Relaxed structures: R-3m LiPb(11-20) on Fm-3m CaO(100)

2 cells of LiPb(11-20) on 3 of CaO(100), with [1-10-1] along [011]; the film is strained by +2.0% and −3.8% in the plane and +1.3% along its normal. The learned potential PET-MAD placed the film on the substrate, for up to three pairs of terminations. DFT then relaxed up to 6 Å on each side of the interface, with the rest of the substrate held and the rest of the film rigid, and the same atoms of each slab alone.

The interface (24 Ca, 10 Li, 24 O and 10 Pb atoms), relaxed in r2SCAN+rVV10:
68
Lattice="3.3892 0 0 0 10.1675 0 0 0 43.2" pbc="T T F"
Ca 1.695 1.692 6.708
O 3.389 3.386 6.738
Ca 1.695 5.081 6.708
O 3.389 6.775 6.738
Ca 1.695 8.47 6.708
O 3.389 10.165 6.738
O 1.694 1.694 9.083
Ca 0.001 3.388 9.073
O 1.694 5.084 9.083
Ca 0.001 6.777 9.073
O 1.694 8.473 9.083
Ca 0.001 10.166 9.073
O 0 0 11.465
Ca 1.695 1.695 11.465
O 0 3.389 11.465
Ca 1.695 5.084 11.465
O 0 6.778 11.465
Ca 1.695 8.473 11.465
Ca 0 0 13.862
O 1.695 1.695 13.862
Ca 0 3.389 13.862
O 1.695 5.084 13.862
Ca 0 6.778 13.862
O 1.695 8.473 13.862
O 0 0 16.258
Ca 1.695 1.695 16.258
O 0 3.389 16.258
Ca 1.695 5.084 16.258
O 0 6.778 16.258
Ca 1.695 8.473 16.258
Ca 0 0 18.655
O 1.695 1.695 18.655
Ca 0 3.389 18.655
O 1.695 5.084 18.655
Ca 0 6.778 18.655
O 1.695 8.473 18.655
O 0 3.366 21.033
Ca 1.695 5.088 20.982
O 0 6.81 21.024
O 0 0.008 21.111
Ca 1.695 1.706 21.073
Ca 1.695 8.474 21.068
O 1.694 5.082 23.21
Ca 0 3.497 23.395
Ca 0 6.697 23.386
Ca 0 0.002 23.49
O 1.694 1.759 23.53
O 1.694 8.442 23.512
Li 1.694 1.871 25.446
Li 1.694 8.228 25.459
Pb 3.383 5.431 26.532
Pb 3.388 0.009 26.845
Pb 3.385 2.543 28.696
Pb 3.385 7.589 28.893
Li 1.69 5.029 29.027
Li 1.691 10.075 29.174
Pb 3.384 0.376 31.51
Li 1.69 2.918 31.51
Pb 3.384 5.46 31.51
Li 1.69 8.001 31.51
Li 1.687 0.397 33.963
Li 1.687 5.481 33.963
Pb 3.378 2.939 34.06
Pb 3.378 8.022 34.06
Pb 3.375 0.391 36.524
Li 1.683 2.931 36.543
Pb 3.375 5.474 36.524
Li 1.683 8.015 36.543

The strained slab of R-3m LiPb(11-20) alone (10 Li and 10 Pb atoms), relaxed in r2SCAN+rVV10:
20
Lattice="3.3892 0 0 0 10.1675 0 0 0 24" pbc="T T F"
Pb 0.003 0.245 6.987
Li 1.697 2.775 6.982
Pb 0.003 5.329 6.988
Li 1.698 7.859 6.981
Li 1.697 0.875 9.524
Pb 0.001 3.364 9.471
Li 1.697 5.96 9.525
Pb 0.002 8.447 9.47
Pb 3.387 0.324 12.002
Li 1.692 2.866 12.002
Pb 3.387 5.408 12.002
Li 1.692 7.95 12.002
Li 1.69 0.345 14.455
Li 1.69 5.429 14.455
Pb 3.381 2.887 14.553
Pb 3.381 7.971 14.553
Pb 3.378 0.339 17.016
Li 1.686 2.88 17.035
Pb 3.378 5.423 17.016
Li 1.686 7.964 17.035
